Relaxed structures: I-43d Cu15Si4(100) on Pm-3m TiRe(100)

1 cell of Cu15Si4(100) on 10 of TiRe(100), with [001] along [013]; the film is strained by +2.1% and +2.1% in the plane and −2.4% along its normal. The learned potential PET-MAD placed the film on the substrate, for up to three pairs of terminations. DFT then relaxed up to 6 Å on each side of the interface, with the rest of the substrate held and the rest of the film rigid, and the same atoms of each slab alone.

The interface (75 Cu, 40 Re, 20 Si and 40 Ti atoms), relaxed in r2SCAN+rVV10:
175
Lattice="3.0969 9.2907 0 -9.2907 3.0969 0 0 0 36" pbc="T T F"
Ti -9.288 3.098 6.548
Ti -6.191 3.098 6.548
Ti -3.094 3.098 6.548
Ti 0.002 3.098 6.548
Ti -6.191 6.195 6.548
Ti -3.094 6.195 6.548
Ti 0.002 6.195 6.548
Ti -6.191 9.292 6.548
Ti -3.094 9.292 6.548
Ti 0.002 9.292 6.548
Re -4.645 1.548 7.91
Re -1.548 1.548 7.91
Re -7.742 4.645 7.91
Re -4.645 4.645 7.91
Re -1.548 4.645 7.91
Re 1.549 4.645 7.91
Re -4.645 7.742 7.91
Re -1.548 7.742 7.91
Re 1.549 7.742 7.91
Re -4.645 10.839 7.91
Ti 0.002 0.004 9.552
Ti -6.192 3.101 9.552
Ti -3.095 3.101 9.552
Ti 0.002 3.101 9.552
Ti -6.192 6.198 9.552
Ti -3.095 6.198 9.552
Ti 0.002 6.198 9.552
Ti -6.192 9.294 9.552
Ti -3.095 9.294 9.552
Ti 0.002 9.295 9.552
Re -4.645 1.549 11.078
Re -1.548 1.549 11.078
Re -7.742 4.646 11.078
Re -4.645 4.646 11.078
Re -1.548 4.646 11.078
Re 1.549 4.646 11.078
Re -4.645 7.743 11.078
Re -1.548 7.743 11.078
Re 1.549 7.743 11.078
Re -4.645 10.839 11.078
Ti -3.114 3.097 12.631
Ti -0.008 3.086 12.6
Ti -6.197 6.201 12.639
Ti -3.101 6.197 12.609
Ti 0.017 6.2 12.606
Ti -3.099 9.306 12.638
Ti -0.009 9.294 12.641
Ti -6.189 12.377 12.638
Ti -6.197 3.101 12.653
Ti -6.182 9.289 12.654
Re -1.59 1.522 14.175
Re -4.654 1.58 14.235
Re -7.738 4.637 14.192
Re -4.673 4.667 14.204
Re -1.548 4.653 14.152
Re -7.731 7.735 14.195
Re -4.656 7.762 14.203
Re -1.543 7.756 14.185
Re 1.583 7.753 14.194
Re -4.652 10.829 14.242
Ti -0.063 3.031 15.562
Ti -3.094 6.202 15.588
Ti 0.088 6.231 15.578
Ti -3.099 3.171 15.7
Ti -6.214 6.243 15.741
Ti -3.101 9.322 15.679
Ti 3.087 9.267 15.722
Ti -6.203 3.139 15.775
Ti -0.042 9.288 15.763
Ti -6.178 9.273 15.871
Re -7.804 4.814 17.206
Re -1.313 4.787 17.21
Re -1.67 1.536 17.255
Re -4.547 1.764 17.337
Re 1.141 4.429 17.287
Re -1.519 7.355 17.263
Re 1.514 7.799 17.28
Re -4.587 4.945 17.351
Re -4.679 10.792 17.491
Re -4.382 7.47 17.571
Si -2.805 9.279 18.162
Si 0.006 0.2 18.373
Si -2.894 3.33 18.413
Cu -6.192 3.422 18.489
Cu -6.494 8.863 18.489
Cu -0.318 9.075 18.699
Cu -6.491 6.251 18.816
Cu -0.277 2.867 18.961
Cu 0.245 6.462 19.128
Cu -2.673 5.634 19.201
Cu -4.515 9.315 19.729
Cu -6.644 10.863 19.776
Cu -2.317 7.879 19.905
Cu -2.441 10.748 19.86
Si -4.642 6.693 19.977
Cu -4.434 3.849 20.122
Cu -3.083 1.661 20.158
Cu -7.689 2.843 20.172
Si 0.554 4.475 20.52
Cu -0.69 0.902 20.63
Cu -7.808 5.309 20.569
Cu -1.81 3.712 20.715
Si 0.496 8.522 20.842
Cu -0.968 6.334 21.312
Cu 1.598 6.47 21.399
Cu -6.498 7.332 21.457
Cu -3.372 5.596 21.623
Cu -4.056 8.082 21.741
Cu -1.702 9.247 21.816
Cu -5.051 10.426 21.776
Cu -5.959 2.265 21.995
Cu -5.754 4.926 21.953
Si -3.742 3.208 22.349
Cu -0.166 2.7 22.365
Si -7.945 3.736 22.395
Cu -2.394 1.122 22.453
Cu 2.302 8.539 22.723
Cu -1.567 4.647 23.003
Cu 0.88 4.986 23.085
Cu -0.084 7.852 23.134
Si -2.443 7.098 23.239
Si -6.138 9.077 23.258
Cu -5.116 6.947 23.619
Cu -3.471 9.292 23.685
Cu -7.324 5.65 23.873
Cu -1.288 10.616 23.873
Cu -5.855 3.488 23.991
Cu -3.693 4.958 24.109
Cu -4.919 11.309 24.109
Cu -0.043 1.143 24.33
Cu -2.376 2.736 24.33
Si -0.17 3.696 24.74
Si 0.85 9.476 24.739
Cu -0.948 6.149 24.823
Cu 1.631 7.021 24.823
Cu -7.072 7.736 25.151
Cu -1.542 8.529 25.151
Si -5.603 5.508 25.481
Cu -3.469 7 25.492
Cu -5.145 9.266 25.493
Si -3.009 10.759 25.481
Cu -7.34 3.501 25.972
Cu -4.369 3.471 25.972
Cu -2.061 4.398 26.154
Cu 2.739 8.773 26.155
Cu -1.21 1.938 26.349
Cu -8.05 5.832 26.434
Cu -0.561 10.432 26.435
Cu 0.246 5.08 26.722
Cu 0.433 8.087 26.72
Cu -5.491 7.309 27.027
Cu -3.125 8.954 27.029
Si -1.677 6.865 27.103
Si -6.937 9.403 27.107
Cu -3.85 5.494 27.479
Cu -4.765 10.771 27.48
Cu -5.524 2.207 27.629
Cu -6.185 4.762 27.628
Si -2.933 3.054 28.02
Si -8.775 3.922 28.02
Cu -2.037 0.82 28.377
Cu -0.382 3.061 28.374
Cu -1.704 5.092 28.614
Cu 0.337 6.584 28.625
Cu -7.509 7.562 28.573
Cu 2.38 8.081 28.615
Cu -1.104 8.707 28.571
Cu -3.274 7.391 28.965
Cu -5.328 8.87 28.959
Si -5.449 6.439 29.317
Si -3.163 9.827 29.32
Cu -7.029 2.876 29.364
Cu -4.677 4.099 29.361
Cu -4.163 1.664 29.498
Cu -7.544 5.311 29.495

The strained slab of I-43d Cu15Si4(100) alone (75 Cu and 20 Si atoms), relaxed in r2SCAN+rVV10:
95
Lattice="3.0969 9.2907 0 -9.2907 3.0969 0 0 0 24" pbc="T T F"
Si -2.896 3.021 6.565
Si -8.893 4.016 6.566
Cu -5.251 2.33 6.657
Cu -6.527 4.692 6.662
Cu -1.984 0.886 6.924
Cu -0.513 3.053 6.923
Cu 0.3 6.613 7.283
Cu -7.468 7.547 7.305
Cu -1.221 8.777 7.305
Cu -1.973 5.135 7.433
Cu 2.569 8.091 7.429
Cu -3.225 7.408 7.59
Cu -5.466 8.917 7.588
Cu -7.412 2.758 7.809
Cu -4.38 4.253 7.836
Si -5.409 6.439 7.881
Si -3.28 9.878 7.878
Cu -3.844 1.619 8.466
Cu -7.94 5.411 8.464
Si 0.017 4.625 8.755
Si 0.584 8.602 8.756
Cu -0.504 0.822 8.894
Cu -1.989 3.111 8.894
Cu 1.844 6.453 9.111
Cu -1.241 6.774 9.114
Cu -3.556 5.758 9.515
Cu -5.133 10.571 9.515
Cu -4.348 8.163 9.611
Cu -5.956 2.156 9.813
Cu -5.831 4.886 9.825
Cu -6.813 7.217 9.766
Cu -1.882 9.108 9.766
Si -3.885 3.317 10.301
Si -7.901 3.717 10.3
Cu -2.398 1.104 10.421
Cu -0.096 2.832 10.42
Cu -1.637 4.766 10.735
Cu 2.235 8.458 10.734
Cu 0.745 5.34 11.049
Si -2.543 7.146 11.145
Cu -0.147 7.891 11.05
Si -6.147 9.179 11.144
Cu -5.138 7.011 11.586
Cu -3.555 9.312 11.587
Cu -7.364 5.678 11.78
Cu -1.328 10.645 11.779
Cu -5.895 3.516 11.898
Cu -3.733 4.987 12.015
Cu -4.959 11.338 12.016
Cu -0.083 1.171 12.237
Cu -2.416 2.764 12.237
Si -0.211 3.724 12.646
Si 0.81 9.505 12.646
Cu -0.988 6.178 12.73
Cu 1.591 7.049 12.73
Cu -7.112 7.765 13.058
Cu -1.582 8.558 13.058
Si -5.643 5.537 13.388
Cu -3.509 7.029 13.399
Cu -5.185 9.295 13.4
Si -3.05 10.787 13.388
Cu -7.38 3.529 13.879
Cu -4.41 3.5 13.878
Cu -2.101 4.426 14.061
Cu 2.699 8.801 14.062
Cu -1.25 1.967 14.255
Cu -8.091 5.86 14.341
Cu -0.601 10.461 14.342
Cu 0.206 5.108 14.628
Cu 0.393 8.116 14.627
Cu -5.531 7.338 14.934
Cu -3.165 8.982 14.936
Si -1.717 6.894 15.01
Si -6.977 9.432 15.013
Cu -3.89 5.522 15.386
Cu -4.805 10.8 15.387
Cu -5.564 2.235 15.536
Cu -6.225 4.79 15.534
Si -2.973 3.083 15.927
Si -8.816 3.951 15.926
Cu -2.077 0.849 16.283
Cu -0.422 3.089 16.281
Cu -1.744 5.121 16.521
Cu 0.297 6.613 16.532
Cu -7.549 7.59 16.48
Cu 2.34 8.109 16.521
Cu -1.144 8.736 16.478
Cu -3.314 7.419 16.872
Cu -5.368 8.899 16.865
Si -5.489 6.467 17.223
Si -3.204 9.856 17.227
Cu -7.069 2.904 17.271
Cu -4.717 4.127 17.268
Cu -4.203 1.692 17.405
Cu -7.584 5.34 17.401

The interface (75 Cu, 40 Re, 20 Si and 40 Ti atoms), relaxed in r2SCAN+rVV10:
175
Lattice="3.0969 9.2907 0 -9.2907 3.0969 0 0 0 36" pbc="T T F"
Ti -9.288 3.098 6.554
Ti -6.191 3.098 6.554
Ti -3.094 3.098 6.554
Ti 0.002 3.098 6.554
Ti -6.191 6.195 6.554
Ti -3.094 6.195 6.554
Ti 0.002 6.195 6.554
Ti -6.191 9.292 6.554
Ti -3.094 9.292 6.554
Ti 0.002 9.292 6.554
Re -4.645 1.548 7.917
Re -1.548 1.548 7.917
Re -7.742 4.645 7.917
Re -4.645 4.645 7.917
Re -1.548 4.645 7.917
Re 1.549 4.645 7.917
Re -4.645 7.742 7.917
Re -1.548 7.742 7.917
Re 1.549 7.742 7.917
Re -4.645 10.839 7.917
Ti 0.002 0.004 9.559
Ti -6.192 3.101 9.559
Ti -3.095 3.101 9.559
Ti 0.002 3.101 9.559
Ti -6.192 6.198 9.559
Ti -3.095 6.198 9.559
Ti 0.002 6.198 9.559
Ti -6.192 9.294 9.559
Ti -3.095 9.294 9.559
Ti 0.002 9.295 9.559
Re -4.645 1.549 11.085
Re -1.548 1.549 11.085
Re -7.742 4.646 11.085
Re -4.645 4.646 11.085
Re -1.548 4.646 11.085
Re 1.549 4.646 11.085
Re -4.645 7.743 11.085
Re -1.548 7.743 11.085
Re 1.549 7.743 11.085
Re -4.645 10.839 11.085
Ti -6.193 3.1 12.648
Ti -6.204 6.184 12.639
Ti -3.103 6.193 12.625
Ti -0.003 6.191 12.611
Ti -6.186 9.304 12.603
Ti -3.076 9.295 12.634
Ti -9.285 3.107 12.659
Ti -3.094 3.085 12.652
Ti -0.008 3.088 12.652
Ti 0.01 9.304 12.663
Re -4.62 1.543 14.226
Re -4.662 4.638 14.193
Re -7.759 4.653 14.236
Re -1.573 4.65 14.209
Re -7.735 7.745 14.167
Re -1.515 7.75 14.199
Re -4.659 7.754 14.164
Re 1.551 7.772 14.177
Re -4.603 10.85 14.213
Re -1.536 1.528 14.262
Ti 0.045 6.192 15.601
Ti -3.195 6.257 15.63
Ti -6.184 9.354 15.568
Ti -6.192 3.123 15.727
Ti -3.094 3.064 15.71
Ti -0.03 3.17 15.72
Ti -6.207 6.192 15.72
Ti -2.994 9.232 15.674
Ti 0.032 9.295 15.848
Ti -6.175 12.316 15.787
Re -1.738 5.036 17.2
Re -4.508 4.649 17.324
Re -7.961 4.851 17.28
Re -1.413 7.471 17.27
Re -4.881 7.927 17.259
Re -7.431 8.028 17.314
Re -4.42 10.456 17.265
Re -4.814 1.608 17.434
Re -1.287 1.363 17.451
Re 1.412 7.437 17.491
Si -2.85 2.945 18.282
Si -6.433 3.4 18.346
Cu -0.078 3.585 18.433
Cu -5.921 11.986 18.571
Cu -0.221 9.242 18.726
Cu -2.753 8.856 18.88
Cu -6.167 5.933 18.958
Cu -3.649 6.573 18.977
Cu -0.222 6.066 19.208
Cu -5.635 9.424 19.328
Cu -4.576 3.223 19.749
Cu -2.288 4.752 19.694
Cu -3.559 10.95 19.761
Cu -8.709 4.8 19.89
Cu -7.47 7.828 19.919
Si 1.64 7.361 20.046
Cu 1.595 9.722 20.206
Cu -2.482 2.562 20.703
Si -0.285 3.879 20.688
Cu -1.469 10.251 20.736
Cu -6.534 3.914 20.866
Cu -5.541 11.543 20.921
Si -4.234 5.149 21.016
Si -3.827 9.014 21.017
Cu -5.356 7.164 21.116
Cu -2.583 6.994 21.206
Cu -0.365 8.117 21.163
Cu 0.515 5.867 21.698
Cu -7.617 6.078 21.684
Cu -6.244 9.361 21.831
Cu -1.926 4.649 22.098
Cu -0.638 2.138 22.165
Cu 1.798 8.438 22.332
Cu -4.385 3.11 22.372
Cu -3.539 10.949 22.409
Si -2.904 1.021 22.456
Si -8.115 3.726 22.587
Cu -2.061 8.945 22.86
Cu -5.836 5.082 22.982
Cu -4.455 8.345 23.237
Cu -3.561 5.857 23.276
Si -1.113 6.642 23.253
Si -6.777 7.527 23.309
Cu -0.074 4.361 23.662
Cu 1.482 6.519 23.871
Cu -2.343 2.987 23.953
Cu -5.597 11.051 23.953
Cu -0.873 0.825 24.071
Cu -8.002 5.393 24.189
Cu 0.063 8.647 24.189
Cu -4.352 1.578 24.411
Cu -6.685 3.17 24.41
Si -4.463 4.137 24.828
Si -3.434 9.908 24.795
Cu -5.246 6.59 24.906
Cu -2.676 7.471 24.884
Cu -2.122 5.092 25.214
Cu -5.855 8.972 25.23
Cu -7.775 7.449 25.536
Si -0.626 2.836 25.571
Cu -0.192 6.633 25.579
Si 2.02 8.149 25.646
Cu -2.389 0.923 25.985
Cu -8.775 3.874 26.128
Cu -6.419 4.847 26.192
Cu -1.551 9.2 26.231
Cu -5.434 2.442 26.405
Cu -4.812 10.896 26.436
Cu -3 3.237 26.598
Cu -4.122 5.51 26.843
Cu -3.875 8.535 26.769
Cu -0.57 4.65 27.073
Cu 1.799 6.267 27.068
Si -2.021 6.747 27.155
Si -5.995 7.32 27.186
Cu -8.171 6.004 27.487
Cu 0.369 8.211 27.495
Cu -1.157 1.977 27.739
Si -7.168 3.468 28.049
Si -3.763 1.277 28.079
Cu -6.246 11.773 28.186
Cu -3.193 10.493 28.319
Cu -4.713 3.498 28.494
Cu -5.472 9.295 28.527
Cu -2.567 4.967 28.687
Cu -6.068 5.531 28.691
Cu -4.018 7.11 28.695
Cu -1.824 8.491 28.667
Cu -0.381 6.252 28.93
Cu -7.59 7.851 29.052
Cu 0.5 1.549 29.402
Si -0.479 3.813 29.358
Si 1.727 7.165 29.368
Cu 1.126 9.546 29.39
Cu -2.555 2.696 29.527

The strained slab of I-43d Cu15Si4(100) alone (75 Cu and 20 Si atoms), relaxed in r2SCAN+rVV10:
95
Lattice="3.0969 9.2907 0 -9.2907 3.0969 0 0 0 24" pbc="T T F"
Cu 0.411 8.502 6.531
Cu 2.865 9.024 6.65
Cu -1.604 2.305 6.651
Si -7.168 3.487 6.671
Si -0.729 10.558 6.671
Cu -4.771 3.447 6.974
Cu -3.151 10.657 7.088
Cu -2.404 4.943 7.362
Cu -3.99 7.038 7.362
Cu -1.841 8.488 7.38
Cu -5.416 9.249 7.387
Cu -6.234 5.565 7.529
Cu -0.396 6.328 7.562
Cu -7.422 7.889 7.712
Cu -8.709 4.769 7.859
Si 1.823 7.276 7.946
Si -0.339 3.87 7.968
Cu 1.161 9.906 8.303
Cu -2.955 2.865 8.568
Cu -5.09 11.424 8.555
Si -4.226 5.054 8.83
Si -3.653 9.037 8.857
Cu -6.239 3.537 8.976
Cu -1.583 10.482 8.965
Cu -2.394 6.911 9.186
Cu -5.459 7.18 9.232
Cu -0.138 8.062 9.423
Cu -7.805 6.227 9.585
Cu 0.671 5.622 9.68
Cu -6.104 9.508 9.841
Cu -0.779 2.287 9.924
Cu -1.749 4.613 9.852
Cu 2.157 8.632 10.074
Si -8.145 3.775 10.392
Si -2.845 1.114 10.462
Cu -4.365 3.273 10.525
Cu -3.556 10.846 10.471
Cu -5.893 5.206 10.826
Cu -2.001 8.916 10.826
Cu -3.503 5.801 11.123
Cu -4.378 8.342 11.145
Si -1.057 6.584 11.198
Si -6.784 7.595 11.226
Cu -0.083 4.369 11.654
Cu 1.523 6.646 11.745
Cu -2.305 3.031 11.872
Cu -5.559 11.095 11.872
Cu -0.835 0.869 11.99
Cu -7.964 5.436 12.108
Cu 0.101 8.69 12.108
Cu -4.314 1.621 12.33
Cu -6.647 3.214 12.329
Si -4.425 4.181 12.747
Si -3.396 9.951 12.714
Cu -5.208 6.634 12.825
Cu -2.638 7.514 12.803
Cu -2.084 5.136 13.133
Cu -5.817 9.015 13.149
Si -0.588 2.88 13.49
Cu -0.154 6.676 13.498
Cu -7.737 7.492 13.455
Si 2.058 8.193 13.565
Cu -2.351 0.966 13.904
Cu -8.737 3.917 14.047
Cu -6.381 4.89 14.111
Cu -1.513 9.243 14.15
Cu -5.396 2.486 14.324
Cu -4.774 10.939 14.355
Cu -2.962 3.281 14.517
Cu -3.837 8.579 14.688
Cu -4.084 5.553 14.762
Cu -0.532 4.694 14.992
Cu 1.837 6.311 14.988
Si -1.983 6.79 15.074
Si -5.957 7.363 15.105
Cu -8.133 6.048 15.406
Cu 0.407 8.254 15.414
Cu -1.119 2.02 15.658
Si -3.725 1.32 15.998
Si -7.13 3.512 15.968
Cu -6.208 11.817 16.105
Cu -3.155 10.536 16.238
Cu -4.675 3.542 16.413
Cu -5.434 9.338 16.446
Cu -2.529 5.01 16.606
Cu -6.03 5.574 16.61
Cu -3.98 7.154 16.614
Cu -1.786 8.534 16.587
Cu -0.343 6.295 16.849
Cu -7.552 7.894 16.971
Si -0.441 3.856 17.277
Cu -8.752 4.689 17.321
Si 1.765 7.208 17.288
Cu 1.164 9.589 17.309
Cu -2.517 2.739 17.446

The interface (75 Cu, 40 Re, 20 Si and 40 Ti atoms), relaxed in r2SCAN+rVV10:
175
Lattice="3.0969 9.2907 0 -9.2907 3.0969 0 0 0 36" pbc="T T F"
Ti -9.288 3.098 6.535
Ti -6.191 3.098 6.535
Ti -3.094 3.098 6.535
Ti 0.002 3.098 6.535
Ti -6.191 6.195 6.535
Ti -3.094 6.195 6.535
Ti 0.002 6.195 6.535
Ti -6.191 9.292 6.535
Ti -3.094 9.292 6.535
Ti 0.002 9.292 6.535
Re -4.645 1.548 7.898
Re -1.548 1.548 7.898
Re -7.742 4.645 7.898
Re -4.645 4.645 7.898
Re -1.548 4.645 7.898
Re 1.549 4.645 7.898
Re -4.645 7.742 7.898
Re -1.548 7.742 7.898
Re 1.549 7.742 7.898
Re -4.645 10.839 7.898
Ti 0.002 0.004 9.54
Ti -6.192 3.101 9.54
Ti -3.095 3.101 9.54
Ti 0.002 3.101 9.54
Ti -6.192 6.198 9.54
Ti -3.095 6.198 9.54
Ti 0.002 6.198 9.54
Ti -6.192 9.294 9.54
Ti -3.095 9.294 9.54
Ti 0.002 9.295 9.54
Re -4.645 1.549 11.066
Re -1.548 1.549 11.066
Re -7.742 4.646 11.066
Re -4.645 4.646 11.066
Re -1.548 4.646 11.066
Re 1.549 4.646 11.066
Re -4.645 7.743 11.066
Re -1.548 7.743 11.066
Re 1.549 7.743 11.066
Re -4.645 10.839 11.066
Ti -6.207 3.09 12.641
Ti -3.125 3.086 12.605
Ti 0.003 3.078 12.575
Ti -6.193 6.196 12.633
Ti -3.107 6.208 12.575
Ti 0.034 6.205 12.593
Ti 0 9.295 12.624
Ti -6.185 12.363 12.642
Ti -6.175 9.293 12.66
Ti -3.092 9.296 12.65
Re -1.576 4.659 14.076
Re -1.576 1.525 14.154
Re -4.663 1.565 14.225
Re -7.752 4.647 14.219
Re -4.653 4.658 14.176
Re -7.703 7.742 14.181
Re -4.645 7.748 14.22
Re 1.589 7.749 14.219
Re -1.501 7.751 14.168
Re -4.644 10.8 14.259
Ti -0.146 3.154 15.465
Ti -3.031 6.205 15.515
Ti 0.086 6.166 15.573
Ti -3.099 3.107 15.683
Ti -6.245 3.168 15.691
Ti 0.003 9.342 15.698
Ti -6.141 6.252 15.755
Ti -3.036 9.214 15.778
Ti -6.203 12.328 15.754
Ti -6.164 9.261 15.876
Re -8.018 5.008 17.111
Re -1.295 1.681 17.348
Re -4.874 1.846 17.266
Re -1.63 4.815 17.317
Re -4.29 4.86 17.296
Re -1.315 7.277 17.298
Re 0.997 4.3 17.368
Re 1.36 7.879 17.414
Re -4.346 10.595 17.421
Re -4.339 7.344 17.466
Si -0.247 9.656 18.287
Cu -6.351 3.644 18.41
Cu -8.85 3.061 18.45
Cu -6.3 8.569 18.45
Cu -2.652 9.001 18.622
Cu -6.356 6.113 18.92
Cu -3.105 2.851 19.06
Cu 0.706 5.838 19.425
Cu -2.586 6.242 19.386
Si -6.709 10.524 19.443
Cu -0.87 3.909 19.482
Cu -8.571 5.151 19.684
Cu -0.533 7.912 19.738
Cu 1.524 9.648 19.731
Cu -2.474 11.139 19.924
Cu -4.512 4.772 19.972
Cu -4.577 9.846 20.045
Si -4.61 7.45 20.067
Si -6.652 3.99 20.672
Cu -2.505 8.533 20.984
Cu -0.404 10.133 21.049
Cu -5.781 12.143 20.956
Cu -6.63 8.536 21.115
Si -1.187 2.183 21.154
Si -0.916 6.047 21.166
Cu 1.282 7.581 21.312
Cu -2.48 4.142 21.392
Cu 0.537 4.099 21.452
Cu -5.929 6.102 21.659
Cu -4.723 3.116 21.826
Cu -3.353 6.394 21.902
Cu -8.173 4.856 22.177
Cu -3.884 11.55 22.238
Cu -4.482 8.738 22.344
Cu -0.688 7.96 22.639
Cu 1.679 9.605 22.645
Si -2.076 10.065 22.708
Si -6.102 10.524 22.71
Cu -2.907 2.203 23.112
Cu 0.917 5.966 23.087
Cu -0.584 2.899 23.415
Cu -1.519 5.433 23.379
Si -7.414 6.773 23.439
Si -3.87 4.614 23.467
Cu -6.451 4.486 23.889
Cu -4.858 6.818 23.889
Cu -8.673 3.169 24.11
Cu -2.636 8.136 24.11
Cu -4.106 10.297 24.228
Cu -5.041 2.477 24.346
Cu -6.267 8.828 24.346
Cu 1.706 7.953 24.568
Cu -0.627 9.545 24.567
Si -1.545 1.234 24.955
Si -0.473 6.976 24.953
Cu -2.292 3.659 25.054
Cu 0.277 4.549 25.053
Cu -8.445 5.268 25.381
Cu -2.867 6.036 25.38
Cu -4.789 4.501 25.703
Cu -6.521 6.803 25.702
Si -6.998 3.004 25.796
Si -4.31 8.301 25.796
Cu -2.741 10.229 26.281
Cu -5.466 10.364 26.287
Cu -3.485 1.927 26.353
Cu 1.468 6.28 26.353
Cu 0.539 8.748 26.526
Cu -0.152 0.257 26.6
Cu -1.866 7.947 26.602
Cu -1.163 2.576 26.979
Cu -0.856 5.627 26.975
Cu -6.819 4.879 27.209
Cu -4.493 6.424 27.212
Si 0.963 3.817 27.333
Si -2.984 4.393 27.331
Cu -5.304 3.02 27.63
Cu -6.008 8.28 27.633
Si 2.26 7.668 28.2
Si -1.183 9.826 28.201
Cu -3.372 8.792 28.276
Cu -4.855 11.801 28.29
Cu -1.793 0.599 28.515
Cu -0.224 7.605 28.513
Cu 0.462 1.856 28.699
Cu -2.481 6.354 28.698
Cu -3.166 2.61 28.816
Cu -1.012 4.104 28.845
Cu 1.145 5.597 28.819
Cu -4.561 4.902 29.167
Cu -6.742 6.398 29.165
Si -6.696 4.008 29.524
Si -4.613 7.294 29.531
Cu -5.282 9.667 29.463
Cu -2.934 10.925 29.457

The strained slab of I-43d Cu15Si4(100) alone (75 Cu and 20 Si atoms), relaxed in r2SCAN+rVV10:
95
Lattice="3.0969 9.2907 0 -9.2907 3.0969 0 0 0 24" pbc="T T F"
Cu -5.254 2.536 6.583
Cu -5.78 8.507 6.583
Si 2.364 7.476 6.741
Cu -3.344 9.004 6.715
Si -1.01 9.761 6.741
Cu -4.593 11.332 6.716
Cu -0.039 7.587 7.09
Cu 1.394 9.65 7.09
Cu -3.022 2.534 7.518
Cu -0.871 3.973 7.471
Cu -8.631 5.042 7.482
Cu 1.28 5.413 7.518
Cu -2.402 5.999 7.483
Cu -4.429 4.698 7.679
Cu -6.604 6.345 7.68
Si -6.636 3.792 8.02
Si -4.397 7.25 8.02
Cu -5.244 9.847 8.465
Cu -2.693 10.486 8.465
Cu -1.926 8.154 8.567
Cu -6.01 12.179 8.569
Si -1.159 1.957 8.933
Si -0.583 5.99 8.933
Cu 1.481 7.447 9.041
Cu -0.127 9.791 9.041
Cu 0.662 3.867 9.335
Cu -2.404 4.08 9.335
Cu -4.741 3.085 9.637
Cu -6.291 7.958 9.637
Cu -5.516 5.521 9.746
Cu -7.987 4.646 9.936
Cu -3.045 6.398 9.936
Cu -7.058 2.363 10.107
Cu -3.975 8.681 10.106
Cu -0.468 7.772 10.582
Cu 1.821 9.465 10.582
Si -1.93 9.915 10.596
Si -6.006 10.419 10.596
Cu -2.831 2.102 10.924
Cu 1.089 5.845 10.924
Cu -0.448 2.698 11.233
Cu -1.294 5.249 11.234
Si -3.736 4.491 11.32
Si -7.296 6.552 11.32
Cu -6.313 4.356 11.766
Cu -4.72 6.687 11.766
Cu -8.535 3.038 11.987
Cu -2.498 8.005 11.987
Cu -3.968 10.167 12.105
Cu -4.904 2.347 12.223
Cu -6.13 8.698 12.223
Cu 1.843 7.822 12.445
Cu -0.489 9.415 12.444
Si -1.407 1.103 12.831
Si -0.335 6.845 12.83
Cu -2.154 3.528 12.93
Cu 0.415 4.419 12.93
Cu -8.308 5.137 13.258
Cu -2.729 5.905 13.257
Cu -4.651 4.371 13.579
Cu -6.384 6.673 13.579
Si -6.86 2.874 13.673
Si -4.172 8.171 13.673
Cu -3.347 1.797 14.23
Cu 1.606 6.149 14.23
Cu -2.603 10.098 14.158
Cu -5.328 10.233 14.164
Cu 0.676 8.617 14.402
Cu -0.014 0.126 14.477
Cu -1.728 7.816 14.479
Cu -1.025 2.446 14.855
Cu -0.718 5.496 14.852
Cu -6.681 4.748 15.086
Cu -4.355 6.294 15.089
Si 1.101 3.686 15.21
Si -2.846 4.262 15.208
Cu -5.166 2.889 15.507
Cu -5.87 8.149 15.51
Si 2.398 7.537 16.077
Si -1.045 9.696 16.078
Cu -3.234 8.661 16.154
Cu -4.717 11.67 16.167
Cu -0.086 7.475 16.39
Cu 1.442 9.759 16.392
Cu -8.691 4.822 16.576
Cu -2.343 6.223 16.575
Cu -3.028 2.479 16.693
Cu -0.874 3.973 16.721
Cu 1.283 5.466 16.696
Cu -4.424 4.772 17.044
Cu -6.605 6.267 17.042
Cu -5.145 9.536 17.34
Cu -2.796 10.794 17.334
Si -6.558 3.877 17.401
Si -4.475 7.164 17.408
